Relaxed structures: F-43m ZnSe(110) on I-42d CuGaS2(101)

4 cells of ZnSe(110) on 3 of CuGaS2(101), with [1-1-1] along [1-3-1]; the film is strained by +3.9% and −0.3% in the plane and −1.5% along its normal. The learned potential PET-MAD placed the film on the substrate, for up to three pairs of terminations. DFT then relaxed up to 6 Å on each side of the interface, with the rest of the substrate held and the rest of the film rigid, and the same atoms of each slab alone.

The strained slab of F-43m ZnSe(110) alone (40 Se and 40 Zn atoms), relaxed in r2SCAN+rVV10:
80
Lattice="7.9583 5.8653 0 -7.9583 5.8653 0 0 0 32" pbc="T T F"
Se -4.535 5.015 7.038
Se -0.556 5.015 7.038
Se 3.422 5.016 7.038
Se -0.556 10.878 7.037
Zn -6.527 6.159 7.664
Zn -2.546 6.16 7.665
Zn 1.432 6.161 7.665
Zn 5.412 6.159 7.665
Se -2.542 2.189 9.136
Se 1.435 2.19 9.135
Zn -4.53 3.649 9.053
Zn -0.552 3.649 9.053
Zn 3.427 3.649 9.053
Se -2.544 8.056 9.136
Se 1.436 8.056 9.136
Zn -0.552 9.514 9.053
Se -4.532 5.104 11.075
Se -0.554 5.104 11.075
Se 3.425 5.104 11.075
Zn -6.52 6.567 11.113
Zn -2.542 6.567 11.113
Zn 1.437 6.568 11.113
Zn 5.417 6.567 11.113
Se -0.555 10.969 11.075
Se -2.544 2.191 13.051
Se 1.435 2.191 13.051
Zn -4.534 3.645 13.052
Zn -0.555 3.645 13.052
Zn 3.424 3.645 13.052
Se -2.544 8.057 13.051
Se 1.435 8.057 13.051
Zn -0.555 9.51 13.052
Se -4.534 5.124 15.017
Se -0.555 5.124 15.017
Se 3.424 5.124 15.017
Zn -6.524 6.577 15.018
Zn -2.544 6.577 15.018
Zn 1.435 6.577 15.018
Zn 5.414 6.577 15.018
Se -0.555 10.989 15.017
Se -2.544 2.191 16.983
Se 1.435 2.191 16.983
Zn -4.534 3.645 16.984
Zn -0.555 3.645 16.984
Zn 3.424 3.645 16.984
Se -2.544 8.057 16.983
Se 1.435 8.057 16.983
Zn -0.555 9.51 16.984
Se -4.534 5.124 18.949
Se -0.555 5.124 18.949
Se 3.424 5.124 18.949
Zn -6.524 6.577 18.95
Zn -2.544 6.577 18.95
Zn 1.435 6.577 18.95
Zn 5.414 6.577 18.95
Se -0.555 10.989 18.949
Se -2.544 2.174 20.927
Se 1.435 2.174 20.927
Zn -4.532 3.637 20.888
Zn -0.553 3.637 20.888
Zn 3.426 3.637 20.888
Se -2.544 8.039 20.927
Se 1.435 8.039 20.927
Zn -0.553 9.502 20.888
Se -4.534 5.125 22.865
Se -0.555 5.125 22.865
Se 3.424 5.125 22.865
Se -0.555 10.991 22.865
Zn -6.522 6.584 22.95
Zn -2.543 6.584 22.95
Zn 1.436 6.584 22.95
Zn 5.415 6.584 22.95
Zn -0.557 3.23 24.335
Zn 3.422 3.23 24.335
Zn -0.557 9.096 24.335
Zn 3.422 9.096 24.335
Se -2.546 2.088 24.963
Se 1.433 2.088 24.963
Se -2.546 7.954 24.963
Se 1.433 7.954 24.963

The interface (30 Cu, 30 Ga, 60 S, 40 Se and 40 Zn atoms), relaxed in r2SCAN+rVV10:
200
Lattice="7.9583 5.8653 0 -7.9583 5.8653 0 0 0 56" pbc="T T F"
S -1.647 1.563 6.971
S -4.299 7.428 6.971
S 1.006 7.428 6.971
Cu -0.073 0.267 7.525
Cu -2.726 6.132 7.525
Cu 2.58 6.132 7.525
Cu -0.305 2.854 8.178
Cu -2.958 8.719 8.178
Cu 2.348 8.719 8.178
S -6.537 4.95 8.477
S -1.231 4.95 8.477
S 4.074 4.95 8.477
Ga -5.22 6.821 8.928
Ga 0.085 6.821 8.928
Ga 5.391 6.821 8.928
S 1.361 2.685 9.634
S -1.292 8.55 9.634
S 4.013 8.55 9.634
Ga -2.66 4.486 10.223
Ga 2.645 4.486 10.223
Ga -0.008 10.351 10.223
S -3.987 6.245 10.808
S 1.318 6.245 10.808
S 6.624 6.245 10.808
Cu 0.001 2.138 11.385
Cu -2.652 8.004 11.385
Cu 2.654 8.004 11.385
S -1.324 3.899 11.984
S 3.982 3.899 11.984
S 1.329 9.764 11.984
Cu -5.306 5.665 12.576
Cu 0 5.665 12.576
Cu 5.306 5.665 12.576
S 1.326 1.565 13.165
S -1.326 7.43 13.165
S 3.979 7.43 13.165
Ga -2.653 3.332 13.759
Ga 2.653 3.332 13.759
Ga 0 9.197 13.759
S -3.982 5.098 14.35
S 1.324 5.098 14.35
S 6.629 5.098 14.35
Ga 0 0.999 14.942
Ga -2.653 6.865 14.942
Ga 2.653 6.865 14.942
S -1.326 2.767 15.536
S -3.979 8.632 15.536
S 1.326 8.632 15.536
Cu -5.306 4.532 16.125
Cu 0 4.532 16.125
Cu 5.306 4.532 16.125
S -6.629 6.298 16.716
S -1.324 6.298 16.716
S 3.982 6.298 16.716
Cu -2.653 2.199 17.308
Cu 2.653 2.199 17.308
Cu 0 8.065 17.308
S -3.979 3.964 17.897
S 1.326 3.964 17.897
S -1.326 9.83 17.897
Ga -2.653 5.732 18.491
Ga 2.653 5.732 18.491
Ga 0 11.597 18.491
S -1.329 1.633 19.082
S -3.982 7.498 19.082
S 1.324 7.498 19.082
Ga 0 3.399 19.674
Ga -2.653 9.264 19.674
Ga 2.653 9.264 19.674
S -6.632 5.166 20.267
S -1.326 5.166 20.267
S 3.979 5.166 20.267
Cu -5.306 6.931 20.857
Cu 0 6.932 20.857
Cu 5.306 6.931 20.857
S 1.329 2.832 21.448
S -1.324 8.698 21.448
S 3.982 8.698 21.448
Cu -2.653 4.599 22.04
Cu 2.653 4.599 22.04
Cu 0 10.464 22.04
S -3.979 6.364 22.629
S 1.326 6.364 22.629
S 6.632 6.364 22.629
Ga 0 2.266 23.223
Ga -2.653 8.131 23.223
Ga 2.653 8.131 23.223
S -1.329 4.032 23.814
S 3.977 4.032 23.814
S 1.324 9.898 23.814
Ga -5.304 5.799 24.402
Ga -0.013 5.799 24.388
Ga 5.305 5.804 24.397
S 1.319 1.698 25.009
S -1.308 7.574 25.006
S 3.992 7.588 24.982
Cu 2.649 3.462 25.581
Cu 0.034 9.329 25.615
Cu -2.529 3.395 25.682
S -3.916 5.189 26.117
S 6.679 5.265 26.139
S 1.282 5.202 26.16
Cu 2.516 7.046 26.625
Cu 0.009 1.167 26.827
Cu -2.621 6.948 26.771
S -3.906 8.764 27.285
S 1.323 8.823 27.443
S -1.333 2.858 27.577
Ga -5.249 4.772 27.898
Ga 5.282 4.75 27.851
Ga 0.05 4.659 28.012
S 3.843 6.415 28.332
S -6.524 6.489 28.531
S -1.306 6.439 28.572
Ga 2.761 2.401 29.08
Ga -2.95 2.277 29.191
Ga -0.034 8.333 29.231
S -4.006 4.216 29.735
S 1.488 4.195 29.716
S -1.485 10.035 29.68
Zn -2.324 5.731 30.629
Zn 2.453 5.924 31.073
Se -3.889 7.587 31.115
Se 0.161 1.545 31.346
Se 0.511 7.38 31.333
Se 4.575 7.155 31.447
Zn 6.53 5.673 31.503
Zn -5.808 6.23 31.716
Se -1.695 4.646 32.912
Zn -3.502 3.033 33.192
Zn 0.254 3.096 33.156
Se 2.301 4.514 33.18
Zn -3.719 8.929 33.246
Se -5.567 4.435 33.266
Zn 0.441 8.837 33.266
Se -1.612 10.148 33.417
Zn -1.667 5.932 35.071
Se 0.328 1.594 35.157
Zn 2.361 5.945 35.157
Zn -5.658 5.973 35.192
Zn 6.331 5.983 35.196
Se -3.659 7.39 35.153
Se 0.357 7.35 35.201
Se 4.341 7.424 35.165
Zn -3.638 3.023 37.123
Zn 0.341 3.023 37.123
Se -5.628 4.476 37.122
Se -1.649 4.476 37.122
Se 2.331 4.476 37.122
Zn -3.638 8.888 37.123
Zn 0.341 8.888 37.123
Se -1.649 10.342 37.122
Se 0.341 1.544 39.088
Zn -5.628 5.955 39.089
Zn -1.649 5.955 39.089
Zn 2.331 5.956 39.089
Zn 6.31 5.955 39.089
Se -3.638 7.409 39.088
Se 0.341 7.409 39.088
Se 4.32 7.409 39.088
Zn -3.638 3.023 41.054
Zn 0.341 3.023 41.054
Se -5.628 4.476 41.054
Se -1.649 4.476 41.054
Se 2.331 4.476 41.054
Zn -3.638 8.888 41.054
Zn 0.341 8.888 41.054
Se -1.649 10.342 41.054
Se 0.341 1.544 43.02
Zn -5.628 5.955 43.02
Zn -1.649 5.955 43.02
Zn 2.331 5.956 43.02
Zn 6.31 5.955 43.02
Se -3.638 7.409 43.02
Se 0.341 7.409 43.02
Se 4.32 7.409 43.02
Zn -3.637 3.031 44.959
Zn 0.342 3.031 44.959
Se -5.627 4.494 44.997
Se -1.648 4.494 44.997
Se 2.331 4.494 44.997
Zn -3.637 8.896 44.959
Zn 0.342 8.896 44.959
Se -1.648 10.359 44.997
Se 0.341 1.542 46.936
Se -3.638 7.408 46.936
Se 0.341 7.408 46.936
Se 4.32 7.408 46.936
Zn -5.626 5.949 47.021
Zn -1.647 5.949 47.021
Zn 2.332 5.949 47.021
Zn 6.311 5.949 47.021
Zn -3.641 3.437 48.405
Zn 0.339 3.437 48.405
Zn 4.318 3.437 48.405
Zn 0.339 9.303 48.405
Se -5.629 4.579 49.034
Se -1.65 4.579 49.034
Se 2.329 4.579 49.034
Se -1.65 10.445 49.034
